Relaxed structures: TiN on Ga2AsP(110)

The contact is strained to fit the semiconductor's face, in one or more orientations, and the learned potential PET-MAD chose the terminations. DFT then relaxed each cell, with the semiconductor's middle held.

A periodic cell with two interfaces (As35Ga65N83P31Ti84), relaxed in r2SCAN:
298
Lattice="3.9304 5.5612 0 -11.7912 11.1223 0 3.5447 -2.809 42.5684" pbc="T T T"
Ga -1.965 2.732 0
As -3.93 4.171 0
As 0 4.171 0
Ga -5.896 8.293 0
Ga -1.965 8.293 0
As -7.861 9.732 0
As -3.93 9.732 0
Ga -9.826 13.854 0
Ga -5.896 13.854 0
As -7.861 15.294 0
Ga 0 0.049 1.965
Ga -3.93 5.61 1.965
Ga 0 5.61 1.965
P -5.896 6.951 1.965
P -1.965 6.951 1.965
P 1.965 6.951 1.965
Ga -7.861 11.171 1.965
Ga -3.93 11.171 1.965
P -9.826 12.512 1.965
P -5.896 12.512 1.965
Ga -1.965 2.732 3.931
Ga 1.965 2.732 3.931
As -3.93 4.171 3.931
As 0 4.171 3.931
Ga -5.896 8.293 3.931
Ga -1.965 8.293 3.931
As -7.861 9.732 3.931
As -3.93 9.732 3.931
Ga -5.896 13.854 3.931
As -7.861 15.294 3.931
Ga -3.957 5.609 5.917
Ga -0.02 5.601 5.917
Ga 3.929 5.601 5.902
P -1.981 6.949 5.89
P 1.955 6.941 5.885
P -5.904 6.972 5.924
Ga -7.848 11.149 5.936
Ga -3.922 11.153 5.942
P -9.823 12.5 5.877
P -5.887 12.512 5.905
Ga -2.002 2.743 7.821
Ga 1.961 2.732 7.812
Ga -1.995 8.306 7.836
As -3.956 4.196 7.916
As -0.015 4.17 7.907
As 3.937 4.167 7.87
Ga -5.89 8.283 7.942
Ga -5.864 13.848 7.876
As -7.842 9.761 7.953
As -3.944 9.768 7.966
P 1.971 1.36 9.764
P -1.999 6.921 9.798
P 1.921 6.923 9.783
Ga -4.013 5.635 9.932
Ga -0.053 5.589 9.925
Ga 3.913 5.601 9.851
P -5.862 12.531 9.886
P -5.907 7.03 9.958
Ga -7.823 11.156 10.005
Ga -3.864 11.171 10.032
Ga -2.032 3.078 11.349
Ga 1.942 3.085 11.303
Ga -2.026 8.663 11.346
Ga -5.855 14.311 11.432
As -0.048 4.229 12.035
As -3.989 4.295 12.049
As 3.873 4.366 11.98
Ga -5.914 8.162 12.143
As -3.966 9.773 12.08
As -7.776 9.892 12.092
N -1.301 1.596 14.929
N -3.908 7.152 14.931
Ti -5.898 7.798 14.919
N -1.3 8.548 14.933
Ti -3.276 9.316 14.948
N -2.614 11.328 14.944
N -6.557 12.725 14.903
N 1.334 2.999 14.957
Ti -0.622 3.733 15.022
N -2.585 4.39 14.982
N 3.935 4.378 15.033
Ti -4.548 5.052 14.977
N 0.018 5.812 14.991
N -7.876 8.528 14.975
N -5.26 9.958 14.965
Ti -7.239 10.629 14.96
N -9.193 11.344 14.972
Ti -4.601 12.02 15.028
Ti 0.65 0.887 15.076
Ti 3.285 2.305 15.076
Ti 1.984 5.084 15.075
Ti -1.955 6.499 15.073
Ti 0.672 7.854 15.072
Ti -5.894 14.805 15.059
N -4.577 5.086 17.036
Ti -3.949 7.178 17.049
N -5.895 7.851 17.039
N -3.276 9.258 17.028
Ti -5.25 9.905 17.037
N -7.202 10.632 17.047
N -4.584 12.022 17.041
N 0.663 0.908 17.076
Ti -1.292 1.637 17.079
N 3.282 2.293 17.073
Ti 1.31 2.979 17.085
N -0.646 3.7 17.062
Ti -2.608 4.401 17.076
Ti 3.937 4.393 17.108
N 1.975 5.086 17.076
Ti 0.009 5.762 17.098
N -1.962 6.489 17.055
N 0.66 7.87 17.062
Ti -7.831 8.563 17.052
Ti -1.319 8.584 17.056
Ti -9.16 11.323 17.077
Ti -2.61 11.349 17.052
Ti -6.546 12.697 17.052
N -5.888 14.797 17.067
N 2.627 0.21 19.2
Ti 0.663 0.915 19.187
N -1.303 1.607 19.208
Ti 3.286 2.285 19.197
N 1.313 2.991 19.207
Ti -0.651 3.696 19.173
N -2.616 4.392 19.206
N 3.937 4.381 19.217
Ti -4.579 5.083 19.164
Ti 1.966 5.073 19.203
N 0.004 5.784 19.209
Ti -1.965 6.476 19.17
N -3.928 7.171 19.186
Ti -5.892 7.858 19.181
Ti 0.662 7.874 19.186
N -7.858 8.547 19.19
N -1.309 8.562 19.194
Ti -3.27 9.264 19.183
N -5.237 9.944 19.185
Ti -7.205 10.632 19.192
N -2.614 11.34 19.186
Ti -4.588 12.029 19.181
N -6.544 12.721 19.191
Ti -5.887 14.807 19.192
Ti 2.623 0.213 21.311
N 0.659 0.905 21.316
Ti -1.311 1.584 21.327
N 3.275 2.297 21.312
Ti 1.314 3.011 21.317
N -0.651 3.691 21.31
Ti -2.616 4.38 21.328
Ti 3.935 4.372 21.311
N -4.583 5.081 21.298
N 1.969 5.081 21.316
Ti 0.004 5.793 21.307
N -1.96 6.477 21.302
Ti -3.924 7.173 21.307
N -5.889 7.867 21.308
N 0.659 7.86 21.304
Ti -7.852 8.56 21.307
Ti -1.306 8.56 21.309
N -3.272 9.255 21.299
Ti -5.234 9.954 21.299
N -7.201 10.643 21.308
Ti -2.62 11.334 21.296
N -4.578 12.034 21.3
Ti -6.544 12.723 21.319
N -5.889 14.809 21.312
N 2.623 0.209 23.426
Ti 0.658 0.912 23.447
N -1.308 1.6 23.424
Ti 3.283 2.288 23.426
N 1.318 2.987 23.429
N -2.616 4.383 23.428
N 3.936 4.383 23.425
Ti -4.586 5.097 23.434
Ti 1.977 5.071 23.427
N 0.003 5.765 23.416
Ti -1.964 6.472 23.439
N -3.924 7.173 23.404
Ti -5.889 7.858 23.44
Ti 0.661 7.856 23.423
N -7.853 8.566 23.418
N -1.305 8.564 23.411
Ti -3.282 9.259 23.415
N -5.237 9.954 23.413
Ti -7.192 10.646 23.422
N -2.62 11.341 23.412
Ti -4.58 12.052 23.417
N -6.547 12.728 23.428
Ti -5.9 14.811 23.43
Ti -0.647 3.672 23.453
Ti -2.618 4.362 25.448
Ti -1.32 1.626 25.529
Ti 1.307 2.969 25.546
Ti -0.013 5.767 25.549
N -1.964 6.47 25.55
Ti -3.924 7.142 25.503
N -5.886 7.883 25.549
Ti -7.867 8.538 25.539
Ti -1.276 8.567 25.526
N -3.271 9.263 25.54
Ti -5.237 9.992 25.54
Ti -2.612 11.366 25.533
Ti -6.541 12.732 25.549
Ti 2.636 0.24 25.555
N 0.655 0.895 25.566
N 3.281 2.296 25.571
N -0.656 3.687 25.584
N 5.905 3.7 25.558
Ti 3.94 4.353 25.55
N -4.578 5.078 25.562
N 1.969 5.068 25.567
N 0.657 7.853 25.58
N -7.202 10.643 25.557
N -4.577 12.043 25.56
Ti -3.306 9.25 27.527
Ti 0.643 0.886 27.599
Ti 3.286 2.28 27.646
Ti -0.553 3.615 27.615
Ti 5.901 3.708 27.552
Ti -4.678 5.111 27.583
Ti 2.002 5.081 27.558
N 0.021 5.755 27.623
Ti -1.959 6.608 27.564
N 2.605 7.123 27.611
N -3.921 7.209 27.574
Ti -5.857 7.897 27.566
N -7.845 8.596 27.648
N -1.34 8.581 27.625
Ti -7.198 10.631 27.554
Ti -4.567 12.08 27.633
N -6.529 12.737 27.644
N 2.628 0.188 27.675
N 1.327 2.973 27.682
N 3.941 4.37 27.697
Ti 0.627 7.719 27.685
N -5.235 9.961 27.688
N -2.611 11.355 27.674
P -2.602 4.415 28.794
As -0.343 1.47 30.534
As 3.524 1.493 30.53
As -0.389 7.066 30.506
As -4.393 7.131 30.615
As -4.352 12.509 30.552
Ga -2.406 5.615 30.823
Ga 1.564 5.801 31.077
Ga -6.326 11.352 31.212
Ga 1.579 0.28 31.256
Ga -2.347 11.387 31.274
Ga -0.399 2.816 32.641
Ga 3.518 2.8 32.65
Ga -8.272 8.324 32.644
Ga -0.34 8.335 32.605
P -2.352 4.176 32.727
P 1.573 4.157 32.744
Ga -4.347 8.335 32.71
P 5.504 4.108 32.792
P -2.348 9.645 32.802
P -6.324 9.676 32.81
As -0.387 6.941 34.646
As -0.392 1.384 34.655
As 3.531 1.385 34.67
Ga -2.339 5.476 34.706
Ga 1.571 5.495 34.727
As -4.316 6.919 34.703
As -4.321 12.469 34.66
Ga 1.566 -0.067 34.753
Ga -6.31 11.05 34.758
Ga -2.344 11.025 34.751
Ga -0.378 8.344 36.648
Ga -0.393 2.793 36.657
Ga 3.53 2.799 36.664
P -2.351 4.143 36.674
P 1.573 4.144 36.678
P 5.506 4.133 36.685
Ga -8.253 8.343 36.65
Ga -4.318 8.347 36.669
P -6.288 9.691 36.69
P -2.352 9.687 36.695
Ga 1.58 -0.077 38.638
As -0.386 1.362 38.638
As 3.545 1.362 38.638
Ga -2.351 5.484 38.638
Ga 1.58 5.484 38.638
As -4.316 6.923 38.638
As -0.386 6.923 38.638
Ga -6.281 11.045 38.638
Ga -2.351 11.045 38.638
As -4.316 12.485 38.638
Ga -0.386 2.801 40.603
Ga 3.545 2.801 40.603
P -2.351 4.142 40.603
P 1.58 4.142 40.603
P 5.51 4.142 40.603
Ga -8.246 8.362 40.603
Ga -4.316 8.362 40.603
Ga -0.386 8.362 40.603
P -6.281 9.703 40.603
P -2.351 9.703 40.603

A periodic cell with two interfaces (As35Ga65N84P30Ti84), relaxed in r2SCAN:
298
Lattice="-7.8608 5.5612 0 -3.9304 -11.1223 0 -4.9335 -0.9727 42.3214" pbc="T T T"
Ga -5.896 -8.391 0
As -7.861 -6.951 0
As -3.93 -6.951 0
Ga -9.826 -2.829 0
Ga -5.896 -2.83 0
Ga -1.965 -2.829 0
As -7.861 -1.39 0
As -3.93 -1.39 0
Ga -5.896 2.732 0
As -7.861 4.171 0
P -5.896 -9.732 1.965
Ga -11.791 -5.512 1.965
Ga -7.861 -5.512 1.965
Ga -3.93 -5.512 1.965
P -9.826 -4.171 1.965
P -5.896 -4.171 1.965
P -1.965 -4.171 1.965
Ga -7.861 0.049 1.965
Ga -3.93 0.049 1.965
P -5.896 1.39 1.965
Ga -5.896 -8.391 3.931
As -7.861 -6.951 3.931
As -3.93 -6.951 3.931
Ga -9.826 -2.829 3.931
Ga -5.896 -2.83 3.931
Ga -1.965 -2.829 3.931
As -7.861 -1.39 3.931
As -3.93 -1.39 3.931
Ga -5.896 2.732 3.931
As -7.861 4.171 3.931
P -5.902 -9.748 5.887
Ga -11.796 -5.532 5.918
Ga -7.862 -5.537 5.917
Ga -3.925 -5.522 5.896
P -9.825 -4.196 5.871
P -5.894 -4.189 5.873
Ga -7.854 0.039 5.911
Ga -3.943 0.035 5.922
P -9.824 1.383 5.884
P -5.902 1.392 5.903
Ga -5.917 -8.4 7.836
As -3.925 -6.978 7.848
Ga -9.821 -2.859 7.812
Ga -5.888 -2.836 7.807
Ga -1.954 -2.818 7.824
As -7.879 -6.963 7.896
As -7.863 -1.404 7.889
As -3.93 -1.376 7.929
Ga -5.907 2.706 7.896
As -7.859 4.185 7.914
P -5.902 -4.276 9.723
P -5.915 -9.72 9.833
Ga -3.884 -5.54 9.818
P -9.836 -4.23 9.781
P -9.779 1.362 9.779
Ga -7.788 0.036 9.886
Ga -3.987 0.093 9.938
P -5.917 1.445 9.902
Ga -11.833 -5.552 9.959
Ga -7.894 -5.612 9.951
Ga -5.866 -2.555 11.245
Ga -9.795 -2.485 11.3
Ga -9.771 3.105 11.334
Ga -5.932 -7.972 11.402
As -7.997 -6.913 12.017
As -3.876 -6.783 11.951
As -3.935 -1.375 11.992
As -7.785 -1.337 11.986
As -11.764 -6.817 12.055
Ga -5.966 2.513 12.114
N -5.083 -9.327 14.795
Ti -11.958 -5.652 14.842
N -9.983 -4.691 14.8
N -3.124 -3.772 14.811
N -6.076 -2.844 14.812
N -5.096 -0.045 14.849
N -8.054 0.877 14.822
Ti -6.059 1.793 14.811
Ti -7.039 -10.249 14.942
N -8.002 -8.406 14.871
N -10.965 -7.481 14.898
Ti -8.95 -6.529 14.882
N -4.116 -6.542 14.933
N -7.017 -5.598 14.889
N -9.053 -1.917 14.865
Ti -4.098 -1.885 14.868
Ti -7.101 -0.983 14.865
N -2.136 -0.984 14.863
Ti -9.019 2.714 14.943
Ti -6.081 -7.468 14.954
Ti -5.08 -4.691 14.97
Ti -8.031 -3.765 14.957
Ti -10.994 -2.84 14.951
Ti -10.015 -0.054 14.956
N -7.054 -10.255 16.925
Ti -10.953 -7.47 16.949
N -6.074 -7.481 16.941
N -9.008 -6.545 16.925
N -11.962 -5.627 16.91
N -5.086 -4.683 16.944
N -8.034 -3.763 16.934
N -10.979 -2.846 16.936
N -4.101 -1.903 16.916
N -7.057 -0.983 16.918
N -9.993 -0.05 16.936
Ti -5.113 -0.063 16.948
N -6.065 1.796 16.928
N -9.008 2.721 16.927
Ti -8.065 -8.41 16.962
Ti -7.058 -5.616 16.987
Ti -10.013 -4.714 16.951
Ti -12.938 -3.78 16.961
Ti -6.057 -2.808 16.954
Ti -9.008 -1.91 16.972
Ti -11.968 -0.99 17
Ti -7.996 0.875 16.958
Ti -10.985 1.813 16.967
Ti -9.993 4.577 16.959
Ti -7.045 -10.258 19.05
Ti -8.034 -3.765 19.05
Ti -10.983 -2.844 19.049
Ti -4.106 -1.909 19.05
Ti -7.053 -0.984 19.048
Ti -9.02 2.723 19.044
N -8.032 -8.402 19.068
N -10.976 -7.475 19.067
Ti -6.068 -7.478 19.058
Ti -9.009 -6.545 19.058
Ti -11.958 -5.623 19.055
N -7.045 -5.619 19.08
N -9.996 -4.695 19.067
Ti -5.081 -4.689 19.055
N -12.942 -3.77 19.067
N -6.068 -2.836 19.066
N -9.018 -1.912 19.073
N -11.963 -0.986 19.086
Ti -9.994 -0.056 19.054
N -5.087 -0.057 19.064
N -8.031 0.87 19.068
N -10.981 1.798 19.071
Ti -6.066 1.798 19.076
N -9.995 4.575 19.066
N -7.049 -10.256 21.156
Ti -8.036 -8.403 21.171
Ti -10.98 -7.474 21.17
N -6.07 -7.477 21.171
N -9.017 -6.55 21.169
N -11.963 -5.623 21.173
Ti -7.057 -5.624 21.166
Ti -10 -4.702 21.172
N -5.085 -4.691 21.169
Ti -12.948 -3.774 21.17
N -8.032 -3.768 21.17
N -10.98 -2.844 21.165
Ti -6.061 -2.837 21.17
Ti -9.012 -1.912 21.17
N -4.099 -1.911 21.171
Ti -11.966 -0.985 21.169
N -7.046 -0.983 21.166
N -9.996 -0.056 21.168
Ti -5.082 -0.057 21.167
Ti -8.025 0.875 21.169
Ti -10.974 1.801 21.169
N -6.064 1.794 21.181
N -9.012 2.723 21.166
Ti -9.999 4.574 21.167
Ti -7.05 -10.254 23.262
N -8.028 -8.404 23.272
N -10.978 -7.475 23.273
Ti -6.061 -7.473 23.284
Ti -9.009 -6.551 23.281
Ti -11.956 -5.624 23.291
N -7.049 -5.623 23.272
N -9.995 -4.698 23.269
Ti -5.088 -4.693 23.288
N -12.945 -3.769 23.265
Ti -8.037 -3.773 23.288
Ti -10.981 -2.845 23.279
N -6.071 -2.84 23.263
N -9.014 -1.914 23.251
Ti -4.106 -1.913 23.29
N -11.958 -0.987 23.258
Ti -7.046 -0.984 23.284
Ti -9.994 -0.056 23.28
N -5.083 -0.06 23.271
N -8.035 0.869 23.267
N -10.981 1.797 23.269
Ti -6.073 1.794 23.289
Ti -9.017 2.725 23.29
N -9.999 4.576 23.271
Ti -9.02 -1.918 25.336
Ti -11.972 -0.984 25.349
N -7.048 -10.257 25.406
N -9.99 -9.331 25.409
Ti -8.008 -8.399 25.388
Ti -10.973 -7.475 25.379
N -6.061 -7.475 25.413
Ti -13.958 -6.555 25.388
N -9.014 -6.556 25.427
N -11.967 -5.624 25.41
Ti -7.066 -5.643 25.388
Ti -9.988 -4.71 25.374
N -5.086 -4.692 25.402
Ti -12.979 -3.778 25.369
N -8.032 -3.774 25.399
N -10.987 -2.849 25.396
Ti -6.061 -2.839 25.363
N -4.11 -1.912 25.417
N -7.046 -0.98 25.399
N -9.999 -0.051 25.392
Ti -5.049 -0.054 25.381
Ti -8.035 0.884 25.369
Ti -10.971 1.823 25.379
N -9.013 2.729 25.419
Ti -10.001 -9.337 27.396
N -8.015 -8.411 27.437
Ti -11.952 -5.617 27.39
Ti -5.083 -4.694 27.379
Ti -8.047 -3.769 27.386
Ti -10.992 -2.836 27.382
N -9.03 -1.91 27.4
N -11.929 -0.966 27.448
Ti -7.064 -0.982 27.378
Ti -9.993 -0.06 27.365
Ti -7.044 -10.264 27.523
N -10.98 -7.475 27.473
Ti -6.003 -7.459 27.454
Ti -9.012 -6.583 27.493
N -13.938 -6.537 27.485
N -7.035 -5.62 27.538
N -9.997 -4.695 27.541
N -12.915 -3.776 27.461
N -6.107 -2.847 27.468
Ti -4.153 -1.914 27.469
N -5.106 -0.054 27.515
N -8.037 0.859 27.525
N -10.989 1.788 27.522
Ti -9.011 2.747 27.467
Ga -6.956 -9.565 30.217
As -12.789 -7.901 30.335
As -8.827 -7.778 30.272
As -12.919 -2.31 30.31
As -4.846 -2.299 30.34
As -8.799 -2.188 30.377
Ga -10.855 -3.374 30.924
Ga -10.763 -8.983 30.989
Ga -6.857 -3.45 31.022
Ga -10.79 2.041 31.08
Ga -8.897 -6.516 32.368
Ga -12.84 -6.433 32.385
P -14.771 -5.08 32.422
Ga -12.816 -1.014 32.376
Ga -4.85 -0.929 32.44
P -6.899 -5.195 32.542
P -10.84 -5.123 32.491
Ga -8.806 -0.943 32.507
P -6.84 0.397 32.543
P -10.824 0.321 32.601
As -12.786 -7.904 34.393
As -8.854 -7.905 34.41
Ga -14.764 -3.822 34.428
As -12.806 -2.368 34.427
As -4.928 -2.372 34.434
Ga -10.811 -9.347 34.499
Ga -10.844 -3.805 34.488
Ga -6.886 -3.827 34.51
As -8.851 -2.385 34.475
Ga -10.814 1.758 34.517
Ga -12.803 -6.496 36.401
Ga -8.865 -6.502 36.405
P -10.831 -5.157 36.434
P -14.761 -5.14 36.419
Ga -12.791 -0.946 36.407
Ga -8.854 -0.931 36.428
Ga -4.922 -0.931 36.412
P -10.824 0.401 36.45
P -6.893 0.412 36.437
P -6.894 -5.167 36.451
Ga -10.829 -9.363 38.391
As -12.794 -7.924 38.391
As -8.864 -7.924 38.391
Ga -14.76 -3.802 38.391
Ga -10.829 -3.802 38.391
Ga -6.899 -3.802 38.391
As -12.794 -2.363 38.391
As -8.864 -2.363 38.391
Ga -10.829 1.759 38.391
As -12.794 3.198 38.391
Ga -12.794 -6.485 40.356
Ga -8.864 -6.485 40.356
P -14.76 -5.144 40.356
P -10.829 -5.144 40.356
P -6.899 -5.144 40.356
Ga -12.794 -0.924 40.356
Ga -8.864 -0.924 40.356
Ga -4.934 -0.924 40.356
P -10.829 0.417 40.356
P -6.899 0.417 40.356

A periodic cell with two interfaces (As29Ga52N55P25Ti66), relaxed in r2SCAN:
227
Lattice="7.8608 0 0 0 11.1223 0 3.7235 -3.0985 40.1765" pbc="T T T"
Ga 1.965 2.732 0
Ga 5.896 2.732 0
As 0 4.171 0
As 3.93 4.171 0
Ga 1.965 8.293 0
Ga 5.896 8.293 0
As 0 9.732 0
As 3.93 9.732 0
Ga 3.93 0.049 1.965
Ga 7.861 0.049 1.965
P 1.965 1.39 1.965
P 5.896 1.39 1.965
Ga 3.93 5.61 1.965
Ga 7.861 5.61 1.965
P 1.965 6.951 1.965
P 5.896 6.951 1.965
Ga 1.965 2.732 3.931
Ga 5.896 2.732 3.931
As 3.93 4.171 3.931
As 7.861 4.171 3.931
Ga 1.965 8.293 3.931
Ga 5.896 8.293 3.931
As 3.93 9.732 3.931
As 7.861 9.732 3.931
Ga 3.935 0.036 5.909
Ga 7.865 0.079 5.9
P 1.991 1.395 5.887
P 5.882 1.405 5.892
Ga 3.934 5.607 5.925
Ga 7.879 5.611 5.899
P 5.908 6.939 5.868
P 1.971 6.954 5.879
Ga 2.077 2.777 7.818
Ga 5.846 2.844 7.788
As 7.907 4.115 7.824
Ga 1.928 8.295 7.83
Ga 5.922 8.295 7.8
As 3.933 9.685 7.876
As 7.855 9.754 7.869
As 3.936 4.321 7.992
Ga 7.889 0.178 9.742
P 2.055 1.378 9.725
P 5.908 1.464 9.687
P 6 6.955 9.725
Ga 4.041 0.02 9.817
Ga 7.841 5.512 9.78
P 1.832 6.989 9.792
Ga 3.91 5.833 10.118
Ga 6.415 7.903 11.85
Ga 1.868 2.203 11.914
Ga 5.754 2.163 11.914
Ga 1.477 7.962 11.934
As 3.727 3.94 11.981
As 4.598 -0.928 12.07
As 7.973 -0.284 12.145
As 7.63 4.535 12.058
P 3.937 6.89 12.38
Ti 5.98 0.176 13.987
Ti 3.805 2.206 14.027
Ti 1.677 4.157 13.973
Ti 7.429 6.211 14.041
Ti 8.098 9.205 14.014
Ti 3.085 -0.811 14.071
Ti 8.815 1.143 14.097
Ti 6.698 3.236 14.097
Ti 4.508 5.262 14.112
Ti 5.185 8.243 14.057
Ti 2.426 7.262 14.199
N 4.279 0.502 15.149
N 6.426 9.611 15.14
N 9.257 -0.519 15.193
N 7.144 1.517 15.163
N 2.16 2.537 15.194
N 5.005 3.514 15.183
N 7.875 4.569 15.208
N 2.854 5.533 15.202
N 5.738 6.582 15.193
N 8.557 7.567 15.217
N 3.558 8.642 15.207
Ti 4.756 -1.171 16.392
Ti 7.598 -0.178 16.385
Ti 2.612 0.849 16.392
Ti 5.462 1.826 16.375
Ti 8.327 2.874 16.381
Ti 3.326 3.874 16.396
Ti 6.175 4.892 16.415
Ti 9.034 5.866 16.402
Ti 4.053 6.936 16.445
Ti 6.884 7.909 16.38
Ti 1.88 8.959 16.407
N 3.083 -0.833 17.634
N 5.936 0.176 17.622
N 8.793 1.183 17.618
N 3.797 2.191 17.625
N 6.658 3.212 17.628
N 1.65 4.21 17.634
N 4.514 5.229 17.635
N 7.372 6.244 17.626
N 2.366 7.253 17.643
N 5.227 8.27 17.638
N 8.073 9.274 17.629
Ti 9.275 -0.49 18.874
Ti 4.266 0.524 18.869
Ti 7.125 1.533 18.861
Ti 2.13 2.552 18.876
Ti 4.986 3.551 18.879
Ti 7.851 4.568 18.885
Ti 2.864 5.572 18.893
Ti 5.71 6.575 18.88
Ti 8.568 7.599 18.881
Ti 3.552 8.606 18.881
Ti 6.418 9.628 18.865
N 4.735 -1.167 20.062
N 7.589 -0.156 20.057
N 2.587 0.859 20.065
N 5.451 1.862 20.06
N 8.307 2.88 20.066
N 3.308 3.883 20.069
N 6.168 4.901 20.072
N 9.027 5.905 20.069
N 4.024 6.927 20.07
N 6.875 7.928 20.063
N 1.883 8.944 20.064
Ti 3.046 -0.833 21.249
Ti 8.755 1.183 21.233
Ti 3.769 2.204 21.249
Ti 8.058 9.271 21.233
Ti 5.916 0.182 21.252
Ti 6.627 3.218 21.258
Ti 9.493 4.222 21.263
Ti 4.481 5.229 21.262
Ti 7.349 6.249 21.278
Ti 2.328 7.251 21.252
Ti 5.207 8.261 21.263
N 6.383 -1.513 22.482
N 9.25 -0.495 22.483
N 4.238 0.518 22.489
N 7.104 1.548 22.491
N 2.102 2.558 22.501
N 4.962 3.561 22.513
N 7.822 4.576 22.518
N 2.824 5.58 22.518
N 5.673 6.58 22.511
N 8.534 7.591 22.495
N 3.539 8.6 22.494
Ti 4.697 -1.161 23.722
Ti 7.564 -0.161 23.665
Ti 2.572 0.895 23.723
Ti 5.425 1.855 23.708
Ti 8.295 2.899 23.748
Ti 9.008 5.899 23.745
Ti 6.864 7.937 23.729
Ti 9.728 8.925 23.718
Ti 3.302 3.889 23.759
Ti 6.16 4.929 23.785
Ti 4.03 6.944 23.757
N 8.048 -1.857 24.9
N 3.035 -0.839 24.913
N 5.869 0.17 24.909
N 8.76 1.226 24.937
N 3.746 2.186 24.922
N 6.62 3.246 24.959
N 9.468 4.236 24.958
N 4.486 5.249 24.989
N 7.337 6.261 24.978
N 2.339 7.27 24.958
N 5.186 8.261 24.961
Ti 9.172 -0.518 25.931
Ti 6.376 -1.464 25.973
Ti 7.095 1.495 25.998
Ti 4.169 0.504 26.051
Ti 9.95 2.607 26.131
Ti 4.928 3.505 26.066
Ti 2.823 5.623 26.054
Ti 8.514 7.606 26.056
Ti 7.823 4.591 26.184
Ti 5.64 6.601 26.184
Ti 3.547 8.633 26.151
As 7.559 -0.29 27.952
As 3.977 2.02 28.004
As 8.041 2.64 27.962
Ga 9.942 -1.472 28.148
As 3.748 6.924 28.107
Ga 4.994 -1.094 28.159
As 7.532 6.747 28.197
Ga 5.76 4.833 28.254
Ga 9.576 4.909 28.303
Ga 3.791 2.646 30.344
Ga 7.519 8.013 30.33
P 9.6 -1.94 30.404
P 5.508 -1.812 30.363
Ga 7.747 2.728 30.387
P 5.737 3.982 30.46
P 9.719 4.022 30.495
Ga 3.673 7.837 30.457
Ga 9.614 -0.393 32.232
As 7.645 1.044 32.17
As 3.699 1.08 32.22
Ga 5.641 -0.371 32.25
As 7.638 6.66 32.359
Ga 5.726 5.204 32.45
Ga 9.616 5.257 32.459
As 3.752 6.573 32.47
Ga 7.65 2.438 34.229
P 5.697 -1.663 34.267
P 9.621 -1.672 34.261
Ga 3.706 2.479 34.25
P 5.695 3.789 34.318
P 9.593 3.811 34.313
Ga 3.735 8.13 34.315
Ga 7.655 8.112 34.296
Ga 5.689 -0.367 36.246
Ga 9.619 -0.367 36.246
As 3.724 1.073 36.246
As 7.654 1.073 36.246
Ga 5.689 5.194 36.246
Ga 9.619 5.194 36.246
As 3.724 6.634 36.246
As 7.654 6.634 36.246
P 5.689 -1.708 38.211
P 9.619 -1.708 38.211
Ga 3.724 2.512 38.211
Ga 7.654 2.512 38.211
P 5.689 3.853 38.211
P 9.619 3.853 38.211
Ga 3.724 8.073 38.211
Ga 7.654 8.073 38.211
